Computed properties of Hf8Co2MgAg (I4/mmm)

This crystal was modelled from Ti4CoAg (P4/mmm; itself a constructed crystal) by replacing Ti by Hf, then replacing 50% of the Ag by Mg in an ordered pattern.

Our DFT code relaxed the cell in r2SCAN, with our DFT code's soft PAW datasets, plane waves to 500 eV, Gaussian smearing of 0.1 eV. That geometry also served for PBEsol+SOC (VASP). A copy was also relaxed with PBEsol (our DFT code) and the machine-learned potential PET-OMat-S.

Computing times, on virtual CPUs of a shared AMD EPYC server
Method | k-points | One run
r2SCAN (our DFT code) | 8×8×8 | 4.1 min on 4 CPUs
PBEsol (our DFT code) | 8×8×8 | 2.9 min on 2 CPUs
PBEsol+SOC (VASP) | 8×8×8 | not given
r2SCAN+rVV10 (our DFT code) | 8×8×8 | 2.7 min on 4 CPUs
PET-OMat-S | n/a | under 1 s on 1 CPU
PBEsol+DMFT (w2dynamics) | 8×8×8 | not given
One run is the wall time to compute the 12-atom cell from scratch, at fixed geometry with those k-points, plus any analysis of its bands, orbitals and charges, which differs between methods. DMFT's k-points and times are for primitive cells, which can have fewer atoms, and one run covers its bands and all the iterations of its loop.

r2SCAN tends to overstate a metal's moments. The density of states is a broadened average over interpolated bands, and can be 20% or more from the value at the Fermi level itself. The spins were started parallel, and another order may lie lower.

Tetragonal, I4/mmm (No. 139), with a = 4.482 Å, c = 23.332 Å
Hf 8g (0, 1/2, 0.0915), 4e (0, 0, 0.3197), 4e (0, 0, 0.1813)
Co 4d (0, 1/2, 1/4)
Mg 2b (0, 0, 1/2)
Ag 2a (0, 0, 0)

At 0 K, r2SCAN finds no imaginary vibration at the zone centre. Its r2SCAN energy of mixing from Hf4CoAg and Hf4CoMg in the P4/mmm structure is +5 meV/atom.

Property | r2SCAN | PBEsol | PBEsol+SOC | PET-OMat-S
Formation energy (eV/atom) | −0.141 | −0.153 | n/a | −0.156
Spin moment per atom (μB) | 0.15 | 0.05 | 0.08 | n/a
Volume per atom (Å³) | 19.53 | 18.84 | n/a | 19.60
Bulk modulus (GPa) | n/a | 117 | n/a | 106
Density of states within 0.4 eV of E_F (states/eV per atom) | 0.61 | 0.71 | 0.74 | n/a
Shear modulus (GPa) | n/a | 54 | n/a | 49
Debye temperature from elasticity (K) | n/a | 262 | n/a | 251

It has no band gap in r2SCAN. Dynamical mean-field theory (PBEsol+DMFT in w2dynamics; U = 7.3 eV and J = 0.88 eV on Co d) describes the paramagnet at 600 K. Such results depend on U and J. The paramagnet is a Fermi liquid. It has a mass enhancement of 1.4 and no large unscreened d moment.